Relaxed structures from a DFT study of interstitial H near the interface of amorphous Al2O3 on amorphous InGa3Zn2O8

They can include metastable forms and reference structures, such as a clean host or a free molecule. Learned potentials proposed many of the starting structures, and made any amorphous part.

A periodic cell (Al52Ga30HIn10O158Zn20, charge -1), relaxed in r2SCAN:
271
Lattice="11 0 0 0 11 0 0 0 25.3497" pbc="T T T"
O 7.895 9.408 0.073
Ga 8.381 3.857 0.201
O 0.254 9.907 0.218
In 2.521 3.926 0.44
Zn 7.556 0.334 0.7
Zn 3.607 0.643 0.669
O 6.064 7.186 0.728
Ga 9.563 9.082 0.872
Ga 5.579 5.191 0.978
O 3.745 5.558 1.006
O 8.907 5.433 1.125
Ga 3.202 7.348 1.085
O 5.77 3.195 1.196
In 10.917 6.155 1.219
O 1.385 7.729 1.196
O 2.983 2.271 1.642
O 9.014 2.78 1.57
H 6.52 7.522 1.551
Zn 10.956 2.819 1.684
O 3.255 10.03 1.674
O 0.339 0.916 1.751
Zn 1.366 9.933 1.891
O 6.221 0.331 2.144
O 8.932 10.535 2.07
O 0.837 4.434 2.241
O 9.774 7.787 2.279
Ga 5.998 2.077 2.612
O 5.916 5.53 2.823
Zn 8.282 6.356 2.78
O 3.906 7.76 2.776
O 7.128 7.954 2.956
Ga 10.184 0.357 3.182
Zn 8.75 3.591 3.281
Ga 2.794 1.983 3.434
Ga 3.799 9.784 3.416
In 7.234 9.991 3.444
Ga 5.543 7.269 3.551
O 0.318 9.826 3.583
O 0.87 6.684 3.796
O 7.258 2.449 3.891
O 4.608 2.505 3.851
Zn 4.723 4.539 3.935
Ga 10.651 8.061 3.908
Ga 1.214 4.766 4.034
O 2.826 0.286 4.055
O 9.944 1.907 4.232
O 8.691 5.201 4.27
O 5.377 9.585 4.342
Zn 2.674 7.106 4.385
O 1.707 2.913 4.535
O 3.035 5.203 4.617
O 8.677 10.684 4.825
O 2.911 8.877 5.034
Zn 1.561 10.334 5.113
Ga 8.239 1.51 5.192
O 5.126 7.153 5.319
Ga 5.415 2.402 5.577
O 5.853 4.216 5.619
O 9.945 7.975 5.575
O 0.437 4.679 5.762
Zn 10.633 2.882 5.877
O 6.572 1.041 6.003
Ga 4.553 8.817 6.037
In 7.79 4.958 6.185
O 8.669 2.851 6.487
In 2.351 3.849 6.52
Zn 4.769 5.727 6.517
Zn 10.698 6.328 6.541
O 3.965 2.409 6.721
In 9.085 9.568 6.655
O 0.508 10.294 6.67
O 4.497 10.432 6.994
O 7.041 9.126 7.159
O 0.903 2.433 7.414
O 1.278 7.076 7.417
Ga 6.292 10.791 7.399
O 9.16 5.728 7.476
Zn 1.51 0.574 7.736
O 3.476 5.086 7.744
O 6.305 5.909 7.717
O 4.177 8.036 7.841
Ga 0.81 8.761 7.768
O 8.78 0.243 8.041
Ga 4.407 1.939 8.438
In 8.032 2.228 8.501
O 10.074 8.9 8.496
O 6.105 1.205 8.651
Zn 2.815 6.698 8.671
Ga 3.837 9.792 8.705
In 6.175 7.805 8.767
O 3.13 0.745 8.916
O 1.992 9.547 8.89
Ga 5.57 4.808 9.108
Ga 0.382 2.715 9.203
O 7.201 3.98 9.331
Zn 8.834 5.117 9.252
O 9.673 3.219 9.52
O 5.507 9.73 9.59
O 0.227 0.86 9.708
O 4.514 3.307 9.663
Ga 9.578 10.889 9.731
O 1.625 3.949 9.804
Ga 9.495 7.92 9.941
O 4.893 6.297 9.998
O 7.768 7.347 10.011
Zn 1.868 0.039 10.366
O 10.069 6.242 10.382
Zn 6.309 0.253 10.539
O 8.208 0.985 10.545
O 2.12 6.952 10.604
Ga 3.088 3.364 10.815
O 9.815 9.476 11.015
In 0.773 5.413 11.141
O 3.009 9.822 11.297
O 2.461 1.776 11.534
In 9.128 2.585 11.627
Zn 7.867 6.298 11.729
Ga 4.457 6.379 11.781
Ga 2.21 8.311 11.879
O 5.333 1.042 12.041
O 0.003 3.513 11.976
O 3.53 4.692 12.045
O 8.27 4.47 12.188
O 6.107 6.877 12.45
Zn 3.671 0.212 12.478
O 10.293 1.097 12.845
Ga 1.071 1.588 12.79
Ga 9.875 9.109 12.854
O 3.511 7.493 12.972
O 8.543 7.815 13.002
O 0.667 8.347 13.013
O 0.637 5.649 13.278
Ga 6.199 1.874 13.388
O 1.97 0.09 13.484
Ga 6.78 8.237 13.535
O 8.039 2.126 13.645
O 6.002 3.685 13.677
Al 0.067 4.059 13.675
Zn 4.121 4.137 13.753
Al 7.846 4.08 13.849
O 6.61 10.033 13.77
O 1.298 2.865 14.078
Al 0.738 7.062 14.268
O 9.74 10.024 14.452
Ga 9.471 0.945 14.586
O 9.58 4.043 14.619
O 7.528 5.592 14.818
Al 3.775 7.511 14.799
O 4.238 5.715 15.008
O 5.543 1.364 15.107
O 5.805 7.621 15.094
O 3.409 9.315 15.075
Al 2.042 10.486 15.107
O 2.13 6.802 15.264
O 10.387 7.282 15.347
Al 6.516 10.853 15.295
O 3.33 3.435 15.495
Al 5.906 5.798 15.621
Al 8.825 6.494 15.714
Al 1.499 2.521 15.837
O 8.102 0.379 15.91
O 10.584 1.907 15.915
Al 2.602 5.141 15.876
O 2.341 0.96 16.025
Al 10.002 8.996 15.952
O 0.74 9.658 16.024
Al 4.84 2.704 16.144
O 0.914 4.294 16.14
O 8.315 8.208 16.09
Al 9.896 3.58 16.395
O 5.863 4.133 16.482
O 5.798 9.822 16.508
Al 6.639 8.22 16.725
Al 4.129 9.383 16.706
O 8.172 2.891 16.944
O 9.064 5.2 16.943
O 4.138 7.676 17.011
O 6.74 6.38 17.187
Al 7.388 4.439 17.353
Al 8.068 1.23 17.463
O 4.405 1.955 17.642
O 2.748 5.329 17.62
O 2.992 10.211 17.645
Al 1.241 9.63 17.748
O 1.655 2.535 17.796
Al 2.784 1.035 17.896
Al 2.984 7.002 18.149
O 10.284 9.118 18.074
O 10.409 3.47 18.209
Al 1.28 4.359 18.199
O 1.512 7.971 18.226
O 6.636 0.643 18.318
O 9.465 0.826 18.471
Al 0.034 1.81 18.526
O 6.949 8.558 18.452
O 0.995 0.2 18.572
O 0.226 5.751 18.558
Al 9.575 5.069 18.932
Al 7.353 6.856 18.924
Al 10.86 7.446 18.936
O 7.604 4.792 19.081
O 9.098 6.881 19.091
Al 5.232 1.58 19.19
Al 9.568 10.255 19.315
Al 6.483 10.088 19.353
O 3.496 0.955 19.655
O 4.841 9.367 19.664
O 3.574 6.833 19.785
O 1.98 4.266 20.019
O 6.037 2.938 20.115
O 6.074 6.47 20.102
O 0.575 1.887 20.242
O 8.066 10.1 20.198
Al 1.103 0.145 20.454
Al 6.256 4.721 20.503
O 5.813 0.486 20.605
O 9.894 4.691 20.648
O 2.229 9.738 20.585
O 0.304 7.489 20.656
Al 5.016 7.854 20.657
O 10.556 10.315 20.741
Al 3.892 10.502 20.66
Al 3.041 5.498 20.783
Al 1.421 3.043 21.192
O 4.477 4.654 21.418
Al 6.66 1.842 21.46
Al 0.177 5.796 21.492
Al 1.837 8.141 21.519
O 6.358 8.606 21.638
O 8.34 2.353 21.936
O 1.916 6.241 21.913
O 3.695 8.173 21.915
Al 7.722 9.599 21.86
O 7.283 4.874 22.013
Al 8.979 4.215 22.115
O 2.79 2.448 22.214
O 1.12 0.391 22.254
O 0.533 3.967 22.367
O 4.013 10.943 22.464
Al 10.733 10.187 22.56
Al 4.213 3.403 22.65
O 9.925 6.004 22.731
O 9.217 9.072 22.664
O 7.202 0.114 22.832
O 5.707 2.469 22.825
Al 2.579 0.834 23.032
O 0.907 8.816 23.016
Al 8.535 1.384 23.438
Al 6.681 5.748 23.435
Al 9.404 7.474 23.452
Al 4.249 7.936 23.535
Al 5.471 10.836 23.503
O 5.162 6.489 23.624
O 10.036 0.497 23.826
O 9.336 3.748 23.902
O 7.733 7.103 23.873
Al 0.107 3.965 24.042
O 5.426 9.181 24.145
O 4.098 3.501 24.407
O 2.154 0.555 24.683
O 2.926 8.039 24.688
O 7.579 1.932 24.843
Al 5.754 2.617 24.752
O 6.703 4.559 24.807
Al 6.753 8.233 24.809
Al 1.089 8.405 24.779
O 5.165 0.889 24.878
O 10.329 7.695 24.944
O 0.975 5.174 24.969
O 0.55 2.59 25.064
Al 0.429 0.759 25.184

A periodic cell (Al52Ga30HIn10O158Zn20, charge -1), relaxed in r2SCAN:
271
Lattice="11 0 0 0 11 0 0 0 25.3497" pbc="T T T"
Ga 8.376 3.846 0.202
O 7.911 9.356 0.187
O 0.331 9.906 0.287
In 2.475 3.92 0.397
Zn 3.638 0.949 0.567
Zn 7.615 0.318 0.693
H 3.617 9.558 0.778
O 5.844 7.117 0.875
Ga 9.61 9.07 0.941
Ga 5.596 5.185 0.961
Ga 3.208 7.185 1.047
O 3.721 5.432 1.112
O 8.891 5.43 1.116
O 1.415 7.612 1.15
O 5.768 3.14 1.181
In 10.898 6.13 1.195
O 3.382 10.172 1.498
O 8.997 2.778 1.579
O 2.94 2.342 1.667
Zn 10.936 2.836 1.726
O 0.326 0.943 1.761
Zn 1.421 10.236 1.968
O 6.274 0.31 2.107
O 8.986 10.546 2.09
O 0.809 4.454 2.275
O 9.853 7.752 2.317
Ga 6.043 2.043 2.603
O 3.911 7.888 2.66
O 5.989 5.411 2.808
Zn 8.311 6.379 2.788
Ga 5.627 7.228 3.136
O 7.271 7.968 3.19
Ga 10.181 0.354 3.256
Zn 8.733 3.602 3.285
Ga 3.867 9.748 3.389
In 7.292 9.999 3.445
Ga 2.823 2 3.453
O 0.336 9.826 3.593
O 2.667 0.192 3.692
O 4.64 2.419 3.866
O 7.277 2.413 3.907
O 1.054 6.728 3.855
Ga 10.767 8.032 3.918
Zn 4.795 4.494 3.95
Ga 1.284 4.808 4.042
O 9.981 1.945 4.233
O 8.743 5.198 4.276
O 5.413 9.851 4.342
Zn 2.878 7.116 4.445
O 1.741 2.898 4.564
O 3.113 5.154 4.645
O 8.75 10.713 4.829
O 5.061 7.214 5.006
O 3.014 8.955 5.01
Zn 1.612 10.304 5.091
Ga 8.293 1.532 5.226
Ga 5.468 2.378 5.596
O 5.9 4.19 5.627
O 10.08 7.977 5.599
O 0.529 4.71 5.772
Zn 10.695 2.931 5.86
Ga 4.755 8.888 5.941
O 6.668 1.092 6.109
In 7.835 4.976 6.189
Zn 4.854 5.884 6.351
O 8.75 2.869 6.503
In 2.441 3.885 6.532
Zn 10.776 6.324 6.588
In 9.086 9.507 6.627
O 3.983 2.379 6.709
O 0.617 10.31 6.685
O 7.016 9.083 7.035
O 4.596 10.479 6.973
O 0.936 2.502 7.422
O 9.218 5.735 7.475
O 1.362 7.062 7.462
Ga 6.401 10.789 7.483
O 6.355 5.997 7.577
Zn 1.532 0.66 7.684
O 3.695 5.107 7.703
O 4.274 8.043 7.703
Ga 0.874 8.763 7.773
O 8.641 0.166 8.039
Ga 4.407 1.899 8.434
In 8.008 2.251 8.483
O 10.117 8.914 8.477
Ga 3.885 9.776 8.604
O 6.102 1.212 8.712
Zn 2.942 6.74 8.653
In 6.223 7.792 8.728
O 3.119 0.697 8.873
Ga 5.442 4.822 8.893
O 2.09 9.405 8.953
O 7.123 4.034 9.136
Ga 0.353 2.736 9.203
Zn 8.791 5.159 9.248
O 9.634 3.231 9.522
O 5.565 9.725 9.523
O 0.214 0.842 9.639
O 4.48 3.291 9.631
Ga 9.553 10.879 9.71
O 1.627 3.953 9.787
O 4.888 6.315 9.897
O 7.829 7.258 9.945
Ga 9.546 7.901 9.918
O 10.173 6.244 10.32
Zn 1.863 10.983 10.309
O 8.21 0.989 10.539
Zn 6.299 0.259 10.557
O 2.302 6.914 10.692
Ga 3.081 3.333 10.802
O 9.79 9.463 10.997
In 0.837 5.419 11.146
O 3.002 9.844 11.343
O 2.428 1.752 11.51
In 9.12 2.586 11.625
Zn 7.765 6.295 11.712
Ga 4.321 6.417 11.671
Ga 2.209 8.343 11.93
O 5.312 1.06 12.041
O 10.997 3.514 11.961
O 3.503 4.679 12.019
O 8.236 4.477 12.162
O 6.006 6.927 12.354
Zn 3.644 0.243 12.495
O 10.272 1.102 12.839
Ga 1.052 1.583 12.784
Ga 9.825 9.086 12.838
O 3.48 7.495 13.015
O 8.47 7.814 12.97
O 0.629 8.332 13.002
O 0.648 5.638 13.277
Ga 6.177 1.888 13.391
O 1.944 0.098 13.505
Ga 6.699 8.239 13.491
O 8.02 2.134 13.636
O 5.985 3.697 13.68
Al 0.052 4.054 13.66
Zn 4.112 4.177 13.738
Al 7.831 4.088 13.834
O 6.566 10.036 13.758
O 1.274 2.858 14.079
Al 0.726 7.053 14.265
O 9.713 10.017 14.429
Ga 9.45 0.944 14.577
O 9.565 4.047 14.607
O 7.507 5.598 14.802
Al 3.75 7.507 14.822
O 4.215 5.712 15.029
O 5.523 1.368 15.105
O 5.782 7.617 15.082
O 3.374 9.313 15.094
Al 2.014 10.487 15.123
O 2.1 6.796 15.287
O 10.357 7.279 15.321
Al 6.489 10.852 15.286
O 3.307 3.435 15.493
Al 5.889 5.793 15.62
Al 8.798 6.492 15.712
Al 1.478 2.515 15.84
O 8.081 0.373 15.902
O 10.56 1.902 15.912
Al 2.58 5.134 15.887
Al 9.976 8.993 15.925
O 2.32 0.957 16.043
O 0.702 9.664 16.037
Al 4.816 2.706 16.145
O 8.301 8.21 16.093
O 0.889 4.283 16.157
Al 9.883 3.579 16.395
O 5.85 4.129 16.483
O 5.772 9.82 16.501
Al 6.619 8.222 16.715
Al 4.104 9.383 16.717
O 8.159 2.881 16.948
O 9.045 5.194 16.937
O 4.122 7.675 17.019
O 6.727 6.382 17.178
Al 7.374 4.428 17.355
Al 8.057 1.218 17.461
O 4.388 1.95 17.645
O 2.729 5.325 17.632
O 2.966 10.205 17.663
O 1.63 2.526 17.812
Al 1.206 9.623 17.763
Al 2.765 1.03 17.91
O 10.274 9.111 18.11
O 10.383 3.463 18.223
Al 1.258 4.354 18.209
Al 2.966 6.999 18.159
O 1.494 7.965 18.234
O 6.624 0.631 18.32
O 6.931 8.56 18.443
O 9.441 0.81 18.491
Al 0.011 1.804 18.548
O 0.975 0.193 18.596
O 0.203 5.747 18.571
Al 9.555 5.068 18.946
Al 7.334 6.856 18.916
Al 10.843 7.444 18.953
O 7.586 4.795 19.08
O 9.078 6.879 19.098
Al 5.221 1.575 19.19
Al 9.542 10.237 19.342
Al 6.473 10.084 19.355
O 3.494 0.946 19.665
O 4.841 9.357 19.694
O 3.544 6.84 19.803
O 1.96 4.258 20.02
O 6.032 2.94 20.103
O 6.054 6.474 20.096
O 8.041 10.052 20.227
O 0.551 1.874 20.266
Al 1.078 0.13 20.476
Al 6.231 4.725 20.504
O 5.812 0.489 20.613
O 2.22 9.732 20.608
O 9.867 4.705 20.67
O 0.29 7.494 20.677
Al 4.993 7.841 20.682
Al 3.885 10.495 20.674
Al 3.012 5.492 20.788
O 10.531 10.303 20.771
Al 1.406 3.042 21.194
Al 6.647 1.855 21.449
O 4.451 4.633 21.392
Al 0.139 5.817 21.525
Al 1.836 8.131 21.547
O 6.316 8.571 21.709
O 8.33 2.336 21.939
O 1.893 6.232 21.929
Al 7.699 9.549 21.894
O 7.258 4.889 22.018
O 3.685 8.164 21.953
Al 8.944 4.218 22.126
O 2.782 2.43 22.203
O 1.107 0.365 22.278
O 0.52 3.968 22.369
O 4.024 10.912 22.49
Al 4.201 3.398 22.644
Al 10.725 10.14 22.582
O 9.198 9.033 22.696
O 5.715 2.499 22.813
O 9.879 6.021 22.764
O 7.206 0.07 22.855
Al 2.581 0.819 23.02
O 0.923 8.802 23.058
Al 8.526 1.34 23.425
Al 6.641 5.747 23.453
Al 9.325 7.459 23.536
Al 5.494 10.757 23.524
O 5.067 6.376 23.581
Al 4.301 7.91 23.555
O 10.029 0.458 23.851
O 9.318 3.752 23.9
Al 0.079 3.954 24.034
O 7.661 7.082 24.018
O 5.466 9.127 24.246
O 4.07 3.45 24.406
O 2.155 0.601 24.685
Al 5.795 2.619 24.725
O 5.205 0.883 24.842
O 7.606 1.911 24.834
O 6.688 4.508 24.788
O 3 8.124 24.752
Al 1.103 8.4 24.825
O 0.957 5.168 24.942
O 10.317 7.72 24.978
O 0.519 2.594 25.077
Al 6.711 8.153 25.104
Al 0.413 0.763 25.176

A periodic cell (Al52Ga30HIn10O158Zn20, charge +1), relaxed in HSE06:
271
Lattice="11 0 0 0 11 0 0 0 25.3497" pbc="T T T"
O 7.859 9.376 0.1
Ga 8.382 3.863 0.221
O 0.226 9.91 0.244
In 2.546 3.927 0.413
Zn 7.442 0.273 0.661
Zn 3.59 0.66 0.659
O 6.096 7.183 0.766
Ga 9.534 9.075 0.879
Ga 5.587 5.215 0.99
O 3.748 5.555 1.01
Ga 3.188 7.333 1.082
O 5.787 3.207 1.221
O 8.901 5.435 1.164
In 10.894 6.165 1.196
O 1.376 7.723 1.205
O 9.02 2.807 1.606
Zn 10.965 2.853 1.645
H 6.561 7.525 1.569
O 0.326 0.941 1.742
O 2.961 2.301 1.657
O 3.233 10.086 1.725
Zn 1.352 9.926 1.884
O 8.905 10.518 2.111
O 6.218 0.338 2.196
O 0.76 4.479 2.289
O 9.775 7.788 2.295
Ga 6.005 2.087 2.627
O 5.894 5.555 2.843
Zn 8.28 6.358 2.813
O 3.895 7.774 2.764
O 7.136 7.954 3.02
Ga 10.181 0.387 3.13
Zn 8.71 3.592 3.3
Ga 2.796 1.999 3.444
Ga 3.791 9.818 3.444
In 7.23 9.984 3.457
Ga 5.523 7.299 3.555
O 0.295 9.857 3.586
O 7.239 2.434 3.939
O 4.609 2.526 3.861
Zn 4.717 4.557 3.948
O 0.855 6.721 3.88
Ga 10.639 8.093 3.917
Ga 1.195 4.796 4.049
O 2.837 0.321 4.104
O 9.92 1.842 4.282
O 8.639 5.182 4.312
O 5.37 9.566 4.347
Zn 2.684 7.116 4.367
O 1.705 2.925 4.543
O 3.02 5.202 4.607
O 8.576 10.652 4.914
O 2.898 8.895 5.028
Zn 1.541 10.341 5.103
Ga 8.217 1.482 5.226
O 5.066 7.149 5.318
Ga 5.413 2.414 5.577
O 5.849 4.223 5.648
O 9.912 8.011 5.575
O 0.418 4.666 5.767
Zn 10.609 2.883 5.896
Ga 4.515 8.806 6.045
O 6.547 1.066 6.062
In 7.76 4.927 6.216
O 8.661 2.815 6.523
In 2.332 3.829 6.489
Zn 10.675 6.341 6.522
Zn 4.736 5.737 6.555
O 3.977 2.438 6.731
In 9.052 9.559 6.697
O 0.504 10.312 6.668
O 4.477 10.413 6.996
O 7.036 9.147 7.221
O 0.904 2.442 7.44
O 1.243 7.108 7.396
Ga 6.246 10.79 7.428
O 9.145 5.693 7.452
O 3.374 5.101 7.698
O 6.269 5.915 7.742
Zn 1.473 0.565 7.789
Ga 0.79 8.782 7.762
O 4.16 8.033 7.869
O 8.82 0.239 8.096
Ga 4.41 1.961 8.443
In 8.055 2.2 8.545
O 10.059 8.855 8.47
O 6.105 1.217 8.669
Zn 2.737 6.68 8.672
Ga 3.82 9.793 8.712
In 6.143 7.809 8.8
O 3.145 0.759 8.904
O 1.974 9.592 8.862
Ga 0.397 2.727 9.231
Ga 5.611 4.817 9.16
Zn 8.864 5.111 9.25
O 7.224 3.969 9.264
O 9.69 3.211 9.548
O 4.495 3.345 9.642
O 5.503 9.758 9.572
O 0.251 0.868 9.707
Ga 9.59 10.935 9.795
O 1.605 3.956 9.868
Ga 9.475 7.928 9.939
O 4.916 6.287 10.038
O 7.756 7.346 9.996
Zn 1.921 0.076 10.387
O 10.061 6.256 10.374
Zn 6.302 0.278 10.56
O 8.225 1.031 10.568
O 2.061 6.928 10.601
Ga 3.09 3.376 10.839
O 9.8 9.487 10.998
In 0.718 5.406 11.214
O 3.014 9.79 11.279
O 2.463 1.767 11.514
In 9.174 2.618 11.697
Zn 7.866 6.326 11.763
Ga 4.485 6.365 11.826
Ga 2.21 8.281 11.875
O 5.344 1.031 12.072
O 10.997 3.562 12.086
O 3.589 4.671 12.061
O 8.222 4.471 12.168
Zn 3.705 0.143 12.508
O 6.114 6.914 12.468
O 10.321 1.075 12.822
Ga 1.097 1.553 12.803
Ga 9.886 9.122 12.858
O 3.507 7.484 12.973
O 8.537 7.859 12.979
O 0.659 8.344 12.99
O 0.685 5.665 13.309
Ga 6.22 1.862 13.422
O 2.006 0.058 13.488
O 8.063 2.114 13.624
Ga 6.788 8.258 13.573
O 6.023 3.67 13.699
Zn 4.146 4.129 13.791
O 6.601 10.05 13.801
Al 0.172 4.08 13.852
Al 7.854 4.1 13.851
O 1.396 2.81 14.047
Al 0.747 7.087 14.283
O 9.748 10.038 14.449
Ga 9.48 0.956 14.584
O 9.563 4.043 14.613
O 7.532 5.613 14.822
Al 3.78 7.517 14.82
O 4.242 5.724 15.015
O 5.556 1.372 15.13
O 5.811 7.631 15.114
O 3.435 9.32 15.084
Al 2.066 10.486 15.129
O 2.137 6.832 15.278
O 10.378 7.3 15.337
Al 6.521 10.858 15.333
O 3.347 3.45 15.523
Al 5.911 5.811 15.639
Al 8.821 6.508 15.735
Al 1.536 2.531 15.819
O 8.11 0.398 15.918
O 10.593 1.925 15.885
O 0.88 4.315 15.888
Al 2.58 5.155 15.863
O 2.353 0.966 16.036
Al 10.008 9.01 15.951
O 0.749 9.661 16.023
O 8.322 8.227 16.095
Al 4.855 2.719 16.171
Al 9.889 3.587 16.386
O 5.878 4.149 16.496
O 5.804 9.821 16.538
Al 6.654 8.228 16.746
Al 4.137 9.37 16.724
O 8.188 2.906 16.966
O 9.079 5.21 16.951
O 4.127 7.662 17.016
O 6.762 6.391 17.195
Al 7.402 4.455 17.363
Al 8.078 1.244 17.473
O 2.68 5.324 17.609
O 2.994 10.213 17.642
O 4.415 1.964 17.661
Al 1.242 9.639 17.749
O 1.664 2.585 17.762
Al 2.795 1.042 17.896
O 10.296 9.138 18.081
O 10.451 3.497 18.19
Al 2.966 6.994 18.152
O 1.51 7.982 18.242
O 6.65 0.659 18.335
Al 1.306 4.354 18.331
O 9.483 0.843 18.469
Al 0.049 1.823 18.509
O 6.953 8.559 18.472
O 1.019 0.226 18.561
O 0.247 5.754 18.612
Al 9.583 5.086 18.936
Al 7.365 6.86 18.938
Al 10.867 7.463 18.951
O 7.613 4.809 19.091
O 9.112 6.891 19.085
Al 5.241 1.591 19.206
Al 9.575 10.273 19.317
Al 6.492 10.099 19.361
O 3.504 0.964 19.66
O 4.851 9.381 19.68
O 3.587 6.818 19.778
O 6.035 2.957 20.142
O 2.02 4.259 20.066
O 6.093 6.481 20.127
O 0.604 1.909 20.222
O 8.075 10.111 20.204
Al 1.115 0.162 20.447
Al 6.276 4.734 20.521
O 5.823 0.503 20.621
O 2.238 9.755 20.608
O 9.893 4.704 20.655
O 0.298 7.514 20.674
Al 5.028 7.866 20.662
O 10.568 10.336 20.735
Al 3.901 10.518 20.665
Al 3.062 5.518 20.822
Al 1.428 3.035 21.224
Al 6.672 1.859 21.471
O 4.493 4.681 21.479
Al 0.172 5.815 21.485
Al 1.833 8.154 21.527
O 6.353 8.629 21.665
O 1.903 6.252 21.917
O 3.696 8.149 21.922
Al 7.724 9.613 21.865
O 8.346 2.368 21.963
O 7.293 4.878 22.037
Al 8.995 4.226 22.133
O 1.11 0.42 22.249
O 2.796 2.453 22.246
O 0.519 3.96 22.375
O 4.013 10.951 22.476
Al 10.735 10.203 22.55
Al 4.23 3.391 22.662
O 9.944 6.008 22.745
O 9.223 9.087 22.666
O 7.214 0.123 22.85
O 5.714 2.45 22.85
Al 2.572 0.829 23.032
O 0.906 8.838 23.031
Al 9.42 7.488 23.444
Al 8.534 1.39 23.453
Al 6.699 5.757 23.452
Al 4.248 7.985 23.547
Al 5.478 10.865 23.5
O 5.234 6.589 23.717
O 10.038 0.505 23.835
O 9.338 3.77 23.935
O 7.765 7.099 23.883
Al 0.107 3.971 24.046
O 5.416 9.222 24.169
O 4.119 3.502 24.42
O 2.143 0.545 24.683
O 2.922 8.056 24.707
Al 5.775 2.625 24.769
O 6.703 4.568 24.831
Al 6.715 8.195 24.78
Al 1.079 8.423 24.787
O 5.193 0.889 24.915
O 7.59 1.932 24.87
O 0.984 5.152 25.002
O 10.328 7.701 24.954
O 0.561 2.593 25.062
Al 0.416 0.762 25.171
